Relaxed crystal structures

LiZn7Ti8N16 (P1), relaxed in r2SCAN:
{"group": "P1", "cell": {"a": 8.339, "b": 7.643, "c": 8.706, "alpha": 60.85, "beta": 53.28, "gamma": 65.7}, "sites": [["Li", "1a", 0.2644, 0.7228, 0.3601], ["Zn", "1a", 0.7676, 0.228, 0.8572], ["Zn", "1a", 0.9808, 0.5181, 0.3968], ["Zn", "1a", 0.4758, 0.0134, 0.9037], ["Zn", "1a", 0.1431, 0.8512, 0.731], ["Zn", "1a", 0.6419, 0.353, 0.2331], ["Zn", "1a", 0.1015, 0.3927, 0.0227], ["Zn", "1a", 0.6026, 0.8927, 0.5214], ["Ti", "1a", 0.0219, 0.9756, 0.1044], ["Ti", "1a", 0.5212, 0.4753, 0.6049], ["Ti", "1a", 0.2303, 0.2707, 0.6454], ["Ti", "1a", 0.7261, 0.7711, 0.147], ["Ti", "1a", 0.8939, 0.102, 0.48], ["Ti", "1a", 0.3939, 0.6032, 0.9782], ["Ti", "1a", 0.3535, 0.142, 0.2737], ["Ti", "1a", 0.8539, 0.647, 0.7718], ["N", "1a", 0.2086, 0.1646, 0.9071], ["N", "1a", 0.7089, 0.6643, 0.4064], ["N", "1a", 0.42, 0.4491, 0.4739], ["N", "1a", 0.9157, 0.9586, 0.9689], ["N", "1a", 0.0931, 0.2789, 0.2924], ["N", "1a", 0.5927, 0.7802, 0.7913], ["N", "1a", 0.5294, 0.3428, 0.0854], ["N", "1a", 0.0229, 0.8468, 0.59], ["N", "1a", 0.4749, 0.9286, 0.1623], ["N", "1a", 0.9731, 0.428, 0.662], ["N", "1a", 0.1744, 0.7197, 0.1818], ["N", "1a", 0.6756, 0.2187, 0.6915], ["N", "1a", 0.336, 0.0591, 0.5301], ["N", "1a", 0.8353, 0.56, 0.0298], ["N", "1a", 0.31, 0.5845, 0.8233], ["N", "1a", 0.8108, 0.0842, 0.3239]]}

Zn10GaTi12N24 (P1), relaxed in r2SCAN:
{"group": "P1", "cell": {"a": 8.676, "b": 7.66, "c": 10.097, "alpha": 85.58, "beta": 97.06, "gamma": 60.91}, "sites": [["Ga", "1a", 0.6112, 0.487, 0.4862], ["Zn", "1a", 0.9462, 0.8205, 0.8237], ["Zn", "1a", 0.2772, 0.1533, 0.1522], ["Zn", "1a", 0.9398, 0.5794, 0.566], ["Zn", "1a", 0.2839, 0.8976, 0.9081], ["Zn", "1a", 0.2181, 0.1008, 0.599], ["Zn", "1a", 0.5575, 0.4216, 0.937], ["Zn", "1a", 0.8888, 0.762, 0.2568], ["Zn", "1a", 0.2205, 0.8468, 0.3444], ["Zn", "1a", 0.5547, 0.1788, 0.681], ["Zn", "1a", 0.8909, 0.5087, 0.0125], ["Ti", "1a", 0.9462, 0.0643, 0.069], ["Ti", "1a", 0.2775, 0.4023, 0.403], ["Ti", "1a", 0.6089, 0.7369, 0.737], ["Ti", "1a", 0.8899, 0.2648, 0.7649], ["Ti", "1a", 0.2295, 0.5847, 0.1016], ["Ti", "1a", 0.549, 0.9343, 0.4264], ["Ti", "1a", 0.9459, 0.3206, 0.319], ["Ti", "1a", 0.2798, 0.6544, 0.6531], ["Ti", "1a", 0.6141, 0.9819, 0.9851], ["Ti", "1a", 0.8897, 0.0178, 0.5144], ["Ti", "1a", 0.2212, 0.3489, 0.8477], ["Ti", "1a", 0.5586, 0.6742, 0.1833], ["N", "1a", 0.0777, 0.8061, 0.1872], ["N", "1a", 0.405, 0.1437, 0.5209], ["N", "1a", 0.737, 0.4809, 0.8519], ["N", "1a", 0.0144, 0.0225, 0.8923], ["N", "1a", 0.331, 0.3525, 0.2341], ["N", "1a", 0.6682, 0.6865, 0.5581], ["N", "1a", 0.0598, 0.0687, 0.4448], ["N", "1a", 0.3899, 0.4069, 0.7755], ["N", "1a", 0.7257, 0.7308, 0.1097], ["N", "1a", 0.0232, 0.7714, 0.638], ["N", "1a", 0.3566, 0.1003, 0.9703], ["N", "1a", 0.6978, 0.4421, 0.3198], ["N", "1a", 0.7553, 0.9473, 0.3829], ["N", "1a", 0.067, 0.3189, 0.7055], ["N", "1a", 0.4104, 0.6355, 0.044], ["N", "1a", 0.3581, 0.8283, 0.7255], ["N", "1a", 0.7039, 0.1448, 0.0421], ["N", "1a", 0.0268, 0.4941, 0.3927], ["N", "1a", 0.7459, 0.2318, 0.6134], ["N", "1a", 0.0869, 0.5526, 0.951], ["N", "1a", 0.4184, 0.8849, 0.283], ["N", "1a", 0.3574, 0.582, 0.4824], ["N", "1a", 0.6807, 0.9136, 0.8103], ["N", "1a", 0.0098, 0.2491, 0.1472]]}

NaSr7Ti8N16 (P4mm), relaxed in r2SCAN:
{"group": "P4mm", "cell": {"a": 7.738, "c": 7.721}, "sites": [["Na", "1a", 0, 0, 0.8501], ["Sr", "1b", 0.5, 0.5, 0.8398], ["Sr", "2c", 0.5, 0, 0.8377], ["Sr", "4d", 0.2461, 0.2461, 0.1571], ["Ti", "1a", 0, 0, 0.4197], ["Ti", "1b", 0.5, 0.5, 0.4132], ["Ti", "2c", 0.5, 0, 0.4122], ["Ti", "4d", 0.2491, 0.2491, 0.5888], ["N", "1a", 0, 0, 0.1849], ["N", "1b", 0.5, 0.5, 0.1777], ["N", "2c", 0.5, 0, 0.1757], ["N", "4d", 0.2552, 0.2552, 0.8231], ["N", "4e", 0.2519, 0, 0.4998], ["N", "4f", 0.2498, 0.5, 0.5]]}

Sr15Ti16N32 (P4mm), relaxed in r2SCAN:
{"group": "P4mm", "cell": {"a": 10.968, "c": 7.72}, "sites": [["Sr", "1b", 0.5, 0.5, 0.84], ["Sr", "2c", 0.5, 0, 0.8428], ["Sr", "4d", 0.2461, 0.2461, 0.8396], ["Sr", "4e", 0.2403, 0, 0.1572], ["Sr", "4f", 0.2482, 0.5, 0.1614], ["Ti", "1a", 0, 0, 0.4429], ["Ti", "1b", 0.5, 0.5, 0.4127], ["Ti", "2c", 0.5, 0, 0.4148], ["Ti", "4d", 0.2496, 0.2496, 0.4157], ["Ti", "4e", 0.2511, 0, 0.5928], ["Ti", "4f", 0.2502, 0.5, 0.5875], ["N", "1a", 0, 0, 0.2102], ["N", "1b", 0.5, 0.5, 0.1768], ["N", "2c", 0.5, 0, 0.1794], ["N", "4d", 0.2481, 0.2481, 0.1787], ["N", "4e", 0.2673, 0, 0.826], ["N", "4f", 0.2516, 0.5, 0.8234], ["N", "4d", 0.1276, 0.1276, 0.5128], ["N", "4d", 0.3751, 0.3751, 0.4991], ["N", "8g", 0.1254, 0.3755, 0.5005]]}

Sr15Ti16N32 (P4mm), relaxed in PBEsol:
{"group": "P4mm", "cell": {"a": 10.899, "c": 7.66}, "sites": [["Sr", "1b", 0.5, 0.5, 0.84], ["Sr", "2c", 0.5, 0, 0.8432], ["Sr", "4d", 0.2461, 0.2461, 0.8398], ["Sr", "4e", 0.2404, 0, 0.1582], ["Sr", "4f", 0.2482, 0.5, 0.1619], ["Ti", "1a", 0, 0, 0.4447], ["Ti", "1b", 0.5, 0.5, 0.4134], ["Ti", "2c", 0.5, 0, 0.4157], ["Ti", "4d", 0.2495, 0.2495, 0.4167], ["Ti", "4e", 0.2514, 0, 0.5929], ["Ti", "4f", 0.2502, 0.5, 0.5871], ["N", "1a", 0, 0, 0.2099], ["N", "1b", 0.5, 0.5, 0.1757], ["N", "2c", 0.5, 0, 0.1786], ["N", "4d", 0.2479, 0.2479, 0.1779], ["N", "4e", 0.2678, 0, 0.8276], ["N", "4f", 0.2518, 0.5, 0.8248], ["N", "4d", 0.1276, 0.1276, 0.5141], ["N", "4d", 0.3751, 0.3751, 0.4992], ["N", "8g", 0.1254, 0.3755, 0.5006]]}

Ba15Ti16N32 (P4mm), relaxed in r2SCAN:
{"group": "P4mm", "cell": {"a": 11.23, "c": 8.068}, "sites": [["Ba", "1b", 0.5, 0.5, 0.849], ["Ba", "2c", 0.5, 0, 0.8518], ["Ba", "4d", 0.2431, 0.2431, 0.8488], ["Ba", "4e", 0.2399, 0, 0.1782], ["Ba", "4f", 0.2483, 0.5, 0.182], ["Ti", "1a", 0, 0, 0.4647], ["Ti", "1b", 0.5, 0.5, 0.4367], ["Ti", "2c", 0.5, 0, 0.4376], ["Ti", "4d", 0.2499, 0.2499, 0.4392], ["Ti", "4e", 0.2504, 0, 0.5977], ["Ti", "4f", 0.25, 0.5, 0.5943], ["N", "1a", 0, 0, 0.2413], ["N", "1b", 0.5, 0.5, 0.2112], ["N", "2c", 0.5, 0, 0.2123], ["N", "4d", 0.2489, 0.2489, 0.2131], ["N", "4e", 0.2625, 0, 0.8207], ["N", "4f", 0.2509, 0.5, 0.8194], ["N", "4d", 0.1273, 0.1273, 0.5243], ["N", "4d", 0.3752, 0.3752, 0.5146], ["N", "8g", 0.1254, 0.3755, 0.5153]]}
